Relaxed structures: Fm-3m Ag(100) on Fm-3m Li3Sb(100)

5 cells of Ag(100) on 2 of Li3Sb(100), with [031] along [001]; the film is strained by +1.1% and +1.1% in the plane and −1.6% along its normal. The learned potential PET-MAD placed the film on the substrate, for up to three pairs of terminations. DFT then relaxed up to 6 Å on each side of the interface, with the rest of the substrate held and the rest of the film rigid, and the same atoms of each slab alone.

The interface (Ag30Li42Sb14), relaxed in r2SCAN+rVV10:
86
Lattice="4.6144 4.6144 0 -4.6144 4.6144 0 0 0 48" pbc="T T F"
Li 0.005 2.277 7.075
Li 0.005 6.891 7.075
Sb -2.305 2.324 8.456
Sb 2.309 2.324 8.456
Li 0.004 4.6 8.764
Li 0.004 9.214 8.764
Li 0.002 2.304 10.15
Li -2.304 4.622 10.111
Li 2.311 4.622 10.111
Li 0.002 6.919 10.15
Li -2.305 2.307 11.732
Li -2.305 6.921 11.732
Sb -0.002 4.614 11.755
Sb 4.612 4.614 11.755
Li 0 2.307 13.34
Li -2.307 4.614 13.34
Li 2.307 4.614 13.34
Li 0 6.921 13.34
Li 0 0 14.972
Sb -2.307 2.307 14.972
Sb 2.307 2.307 14.972
Li 0 4.614 14.972
Li 0 2.307 16.603
Li -2.307 4.614 16.603
Li 2.307 4.614 16.603
Li 0 6.921 16.603
Sb 0 0 18.235
Li -2.307 2.307 18.235
Li 2.307 2.307 18.235
Sb 0 4.614 18.235
Li 0 2.307 19.866
Li -2.307 4.614 19.866
Li 2.307 4.614 19.866
Li 0 6.921 19.866
Li 0 0 21.497
Sb -2.307 2.307 21.497
Sb 2.307 2.307 21.497
Li 0 4.614 21.497
Li 0 2.307 23.129
Li -2.307 4.614 23.129
Li 2.307 4.614 23.129
Li 0 6.921 23.129
Li -2.296 6.916 24.533
Sb -0.002 4.616 24.739
Sb 4.613 4.614 24.74
Li -2.303 2.304 24.763
Li 0.074 2.236 26.427
Li 2.232 4.541 26.431
Li -2.239 4.682 26.429
Li -0.069 6.995 26.435
Sb -2.302 2.304 27.749
Sb -2.3 6.92 28.596
Li -0.256 3.185 29.119
Li -3.169 4.347 29.125
Li 3.221 4.876 29.111
Li 0.272 6.026 29.117
Ag -2.293 2.299 30.839
Ag 0.498 1.356 30.994
Ag 1.383 4.123 30.987
Ag -1.347 5.088 30.997
Ag -0.467 7.855 30.991
Ag -0.471 3.213 32.934
Ag -3.205 4.114 32.935
Ag 3.238 5.095 32.934
Ag 0.509 5.997 32.934
Ag -2.29 6.914 33.011
Ag 0.474 1.375 34.953
Ag -2.288 2.298 34.965
Ag 1.403 4.15 34.954
Ag -1.366 5.06 34.953
Ag -0.437 7.834 34.954
Ag -0.443 3.22 36.956
Ag -3.211 4.143 36.956
Ag 3.249 5.066 36.956
Ag 0.48 5.989 36.956
Ag -2.288 6.912 36.956
Ag 0.477 1.373 38.976
Ag -2.292 2.296 38.976
Ag 1.4 4.141 38.976
Ag -1.369 5.064 38.976
Ag -0.446 7.833 38.976
Ag -0.446 3.22 40.95
Ag -3.215 4.143 40.95
Ag 3.245 5.066 40.95
Ag 0.477 5.989 40.95
Ag -2.292 6.912 40.95

The strained slab of Fm-3m Ag(100) alone (Ag30), relaxed in r2SCAN+rVV10:
30
Lattice="4.6144 4.6144 0 -4.6144 4.6144 0 0 0 23.04" pbc="T T F"
Ag 0.482 1.374 6.521
Ag -2.287 2.297 6.521
Ag 1.405 4.143 6.521
Ag -1.364 5.066 6.521
Ag -0.441 7.834 6.521
Ag -0.441 3.219 8.495
Ag -3.209 4.141 8.495
Ag 3.251 5.064 8.495
Ag 0.482 5.987 8.495
Ag -2.286 6.91 8.495
Ag 0.483 1.372 10.515
Ag -2.285 2.295 10.515
Ag 1.406 4.141 10.515
Ag -1.362 5.064 10.515
Ag -0.44 7.832 10.515
Ag -0.438 3.218 12.525
Ag -3.207 4.141 12.525
Ag 3.253 5.064 12.525
Ag 0.485 5.987 12.525
Ag -2.284 6.909 12.525
Ag 0.482 1.37 14.545
Ag -2.287 2.293 14.545
Ag 1.404 4.139 14.545
Ag -1.364 5.062 14.545
Ag -0.441 7.83 14.545
Ag -0.442 3.218 16.518
Ag -3.21 4.141 16.518
Ag 3.25 5.063 16.518
Ag 0.481 5.986 16.518
Ag -2.288 6.909 16.518
